Relaxed structures: P-3m1 Co2AlSi2(11-20) on P21/c ZrO2(11-1)

3 cells of Co2AlSi2(11-20) on 2 of ZrO2(11-1), with [1-100] along [101]; the film is strained by +0.9% and −4.6% in the plane and +1.4% along its normal. The learned potential PET-MAD placed the film on the substrate, for up to three pairs of terminations. DFT then relaxed up to 6 Å on each side of the interface, with the rest of the substrate held and the rest of the film rigid, and the same atoms of each slab alone.

The interface (18 Al, 36 Co, 96 O, 36 Si and 48 Zr atoms), relaxed in r2SCAN+rVV10:
234
Lattice="6.7735 0 0 -0.2732 13.1328 0 0 0 43.2" pbc="T T F"
O 4.405 2.139 6.699
O 0.881 8.705 6.699
O 1.409 1.271 7.146
O 4.66 7.837 7.146
O 6.147 4.508 7.234
O 2.624 11.074 7.234
O 6.006 0.114 7.627
Zr 6.158 2.23 7.59
O 2.483 6.681 7.627
Zr 2.635 8.797 7.59
O 3.123 4.295 7.847
O 6.373 10.862 7.847
Zr 4.511 5.889 7.866
Zr 0.987 12.456 7.866
Zr 3.013 2.236 8.13
Zr 1.161 5.181 8.145
Zr 6.263 8.803 8.13
Zr 4.411 11.747 8.145
O 3.235 0.074 8.661
O 6.485 6.64 8.661
O 1.008 3.197 8.844
O 4.258 9.763 8.844
O 4.978 2.363 9.196
O 1.455 8.929 9.196
O 4.263 6.176 9.834
O 0.74 12.743 9.834
O 1.466 5.456 10.226
O 4.716 12.023 10.226
O 2.77 2.034 10.421
O 6.02 8.6 10.421
Zr 6.24 6.392 10.765
Zr 2.717 12.959 10.765
O 6.053 4.342 10.914
O 2.53 10.908 10.914
Zr 1.247 3.399 11.002
Zr 4.497 9.965 11.002
Zr 4.729 2.778 11.188
Zr 1.206 9.344 11.188
O 6.696 1.851 11.317
O 3.173 8.418 11.317
Zr 2.964 6.395 11.459
Zr 6.215 12.961 11.459
O 3.222 4.189 11.782
O 6.472 10.755 11.782
O 4.497 0.752 11.964
O 0.974 7.318 11.964
O 4.926 6.53 12.342
O 1.403 13.096 12.342
O 1.028 3.821 13.026
O 4.278 10.387 13.026
O 4.98 3.032 13.404
O 1.457 9.599 13.404
O 2.736 6.17 13.594
O 5.986 12.737 13.594
Zr 2.99 3.955 13.925
Zr 6.24 10.522 13.925
O 2.789 1.919 14.081
O 6.039 8.486 14.081
Zr 4.752 1.017 14.189
Zr 1.229 7.583 14.189
Zr 1.475 0.35 14.347
Zr 4.726 6.917 14.347
O -0.085 6.014 14.454
O 3.165 12.581 14.454
Zr 6.487 3.979 14.61
Zr 2.964 10.545 14.61
O -0.032 1.763 14.941
O 3.218 8.33 14.941
O 4.497 4.901 15.131
O 0.974 11.468 15.131
O 1.676 4.113 15.509
O 4.926 10.679 15.509
O 4.551 1.404 16.193
O 1.028 7.971 16.193
O 1.73 0.616 16.571
O 4.98 7.182 16.571
O 6.259 3.754 16.761
O 2.736 10.32 16.761
Zr 6.514 1.538 17.092
Zr 2.99 8.105 17.092
O 2.789 6.069 17.248
O 6.039 12.636 17.248
Zr 4.752 5.167 17.355
Zr 1.229 11.733 17.355
Zr 1.475 4.5 17.513
Zr 4.726 11.067 17.513
O 3.438 3.598 17.621
O -0.085 10.164 17.621
Zr 3.237 1.562 17.777
Zr 6.487 8.128 17.777
O -0.032 5.913 18.108
O 3.218 12.479 18.108
O 1.247 2.485 18.298
O 4.497 9.051 18.298
O 5.2 1.696 18.676
O 1.676 8.263 18.676
O 4.551 5.554 19.36
O 1.028 12.12 19.36
O 1.733 4.772 19.722
O 4.983 11.333 19.736
O 3.013 1.323 19.932
O 6.249 7.913 19.919
Zr 6.517 5.685 20.259
Zr 2.995 12.254 20.257
O 6.332 3.65 20.41
O 2.781 10.212 20.382
Zr 1.517 2.761 20.505
Zr 4.733 9.318 20.51
Zr 5.021 2.073 20.673
Zr 1.463 8.635 20.681
O 0.213 1.171 20.78
O 3.448 7.769 20.811
Zr 3.226 5.727 20.946
Zr 6.48 12.279 20.94
O 3.534 3.521 21.199
O -0.07 10.038 21.299
O 1.258 6.645 21.434
O 4.778 0.055 21.479
O 5.188 5.854 21.831
O 1.701 12.346 21.867
O 1.403 3.21 22.492
O 4.462 9.834 22.556
O 5.253 2.366 22.842
O 1.72 8.914 22.903
O 3.035 5.556 23.119
O 6.186 11.997 23.069
Zr 3.358 3.267 23.331
Zr 6.501 9.841 23.411
O 6.285 7.823 23.482
O 3.175 1.208 23.643
Zr 5.155 0.368 23.734
O 0.236 5.361 23.807
Zr 5.017 6.227 23.823
Zr 1.482 6.915 23.796
Zr 1.419 12.888 23.812
O 0.302 1.182 23.954
Zr 0.055 3.296 24.074
Zr 3.169 9.897 24.075
O 3.462 11.984 24.391
O 4.897 4.223 24.475
O 3.461 7.732 24.534
O 1.244 10.854 24.465
O 2.236 3.367 25.038
O 5.098 9.905 25.121
Co 1.043 11.55 26.348
Al 3.286 12.338 26.305
Al 3.256 7.627 26.394
Al 3.234 3.558 26.54
Co 5.445 4.184 26.457
Co 0.959 2.862 26.578
Co 0.995 7.212 26.574
Co 5.504 8.537 26.639
Si 5.582 10.77 26.588
Si 1.088 0.652 26.718
Si 5.639 1.942 26.666
Co 5.477 12.932 26.669
Si 0.904 5.089 26.808
Si 5.587 6.351 26.789
Si 0.971 9.382 26.806
Co 2.099 12.902 28.447
Si 4.585 0.626 28.54
Si 2.206 1.955 28.526
Co 4.402 2.805 28.489
Al 6.655 3.453 28.541
Co 2.145 4.18 28.542
Co 4.362 7.175 28.55
Si 4.397 9.378 28.52
Co 4.322 11.53 28.459
Al -0.15 12.212 28.542
Si 4.402 5.005 28.573
Si 2.142 6.345 28.601
Al -0.124 7.862 28.597
Co 2.154 8.545 28.558
Si 2.13 10.713 28.554
Si 1.176 0.624 30.523
Si 5.599 1.937 30.528
Co 1.069 2.777 30.499
Al 3.323 3.459 30.508
Co 5.574 4.154 30.501
Si 1.054 4.999 30.538
Si 5.518 6.318 30.535
Co 1.001 7.165 30.535
Al 3.261 7.866 30.533
Co 5.517 8.538 30.524
Si 1 9.388 30.535
Si 5.441 10.695 30.499
Co 0.931 11.55 30.496
Al 3.182 12.241 30.489
Co 5.429 12.906 30.495
Si 4.564 0.623 32.501
Si 2.214 1.943 32.503
Co 4.473 2.782 32.474
Al -0.042 3.474 32.479
Co 2.219 4.162 32.472
Si 4.473 5 32.501
Si 2.123 6.32 32.503
Co 4.382 7.16 32.474
Al -0.133 7.851 32.479
Co 2.128 8.539 32.472
Si 4.382 9.378 32.501
Si 2.032 10.698 32.503
Co 4.291 11.537 32.474
Al -0.224 12.229 32.479
Co 2.037 12.917 32.472
Co 1.07 2.77 34.419
Al 3.344 3.475 34.429
Co 5.619 4.177 34.418
Co 0.979 7.148 34.419
Al 3.252 7.853 34.429
Co 5.528 8.555 34.418
Co 0.888 11.526 34.419
Al 3.162 12.23 34.429
Co 5.437 12.932 34.418
Si 1.16 0.605 34.503
Si 5.615 1.964 34.504
Si 1.069 4.983 34.503
Si 5.524 6.341 34.504
Si 0.978 9.36 34.503
Si 5.433 10.719 34.504
Si 4.483 0.656 36.379
Si 2.295 1.918 36.376
Co 4.475 2.835 36.362
Co 2.216 4.115 36.363
Si 4.392 5.034 36.379
Si 2.204 6.295 36.376
Co 4.384 7.212 36.362
Co 2.125 8.493 36.363
Si 4.301 9.412 36.379
Si 2.113 10.673 36.376
Co 4.293 11.59 36.362
Co 2.034 12.871 36.363
Al -0.044 3.474 36.551
Al -0.135 7.852 36.551
Al -0.226 12.229 36.551

The strained slab of P-3m1 Co2AlSi2(11-20) alone (18 Al, 36 Co and 36 Si atoms), relaxed in r2SCAN+rVV10:
90
Lattice="6.7735 0 0 -0.2732 13.1328 0 0 0 24" pbc="T T F"
Al 3.361 3.489 6.953
Al 3.27 7.866 6.953
Al 3.179 12.244 6.953
Si 1.126 0.673 7.11
Si 5.686 1.928 7.111
Co 1.096 2.85 7.124
Co 5.625 4.128 7.123
Si 1.035 5.05 7.11
Si 5.595 6.305 7.111
Co 1.005 7.228 7.124
Co 5.534 8.505 7.123
Si 0.944 9.428 7.11
Si 5.504 10.683 7.111
Co 0.914 11.605 7.124
Co 5.443 12.883 7.123
Si 4.567 0.625 9.001
Si 2.244 1.975 9.002
Si 4.476 5.003 9.001
Si 2.153 6.352 9.001
Si 4.385 9.381 9.001
Si 2.062 10.73 9.002
Co 4.466 2.788 9.072
Al -0.026 3.489 9.063
Co 2.256 4.189 9.071
Co 4.375 7.166 9.072
Al -0.117 7.867 9.063
Co 2.165 8.567 9.071
Co 4.283 11.544 9.072
Al -0.208 12.245 9.063
Co 2.073 12.944 9.071
Si 1.191 0.649 11.008
Si 5.622 1.95 11.007
Co 1.103 2.807 11.015
Al 3.361 3.488 11.02
Co 5.619 4.17 11.016
Si 1.101 5.027 11.008
Si 5.531 6.328 11.008
Co 1.012 7.185 11.015
Al 3.27 7.866 11.02
Co 5.528 8.547 11.016
Si 1.009 9.404 11.008
Si 5.439 10.706 11.008
Co 0.921 11.562 11.015
Al 3.179 12.244 11.02
Co 5.437 12.925 11.016
Si 4.581 0.639 13
Si 2.231 1.959 13.002
Co 4.489 2.798 12.973
Al -0.026 3.49 12.978
Co 2.235 4.178 12.972
Si 4.49 5.016 13
Si 2.14 6.336 13.002
Co 4.398 7.176 12.973
Al -0.117 7.867 12.978
Co 2.144 8.555 12.972
Si 4.399 9.394 13
Si 2.049 10.714 13.002
Co 4.307 11.554 12.973
Al -0.208 12.245 12.978
Co 2.053 12.933 12.972
Co 1.087 2.787 14.918
Al 3.36 3.491 14.928
Co 5.635 4.193 14.917
Co 0.996 7.164 14.918
Al 3.269 7.869 14.928
Co 5.544 8.571 14.917
Co 0.905 11.542 14.918
Al 3.178 12.247 14.928
Co 5.453 12.948 14.917
Si 1.176 0.621 15.003
Si 5.632 1.98 15.003
Si 1.085 4.999 15.003
Si 5.541 6.358 15.003
Si 0.994 9.376 15.003
Si 5.45 10.735 15.003
Si 4.499 0.673 16.878
Si 2.312 1.934 16.876
Co 4.492 2.851 16.862
Co 2.233 4.132 16.863
Si 4.408 5.05 16.878
Si 2.22 6.311 16.876
Co 4.401 7.229 16.862
Co 2.142 8.509 16.863
Si 4.317 9.428 16.878
Si 2.13 10.689 16.876
Co 4.31 11.606 16.862
Co 2.051 12.887 16.863
Al -0.027 3.49 17.05
Al -0.119 7.868 17.05
Al -0.21 12.246 17.05
